Relaxed crystal structures

InSI (Pmmn), relaxed in r2SCAN+rVV10:
{"group": "Pmmn", "origin": 2, "cell": {"a": 3.945, "b": 5.268, "c": 8.881}, "sites": [["In", "2a", 0.25, 0.25, 0.1178], ["S", "2b", 0.25, 0.75, 0.0761], ["I", "2b", 0.25, 0.75, 0.6427]]}

YSBr (Pmmn), relaxed in r2SCAN+rVV10:
{"group": "Pmmn", "origin": 2, "cell": {"a": 4.062, "b": 5.362, "c": 8.009}, "sites": [["Y", "2a", 0.25, 0.25, 0.1416], ["S", "2b", 0.25, 0.75, 0.0882], ["Br", "2b", 0.25, 0.75, 0.6163]]}
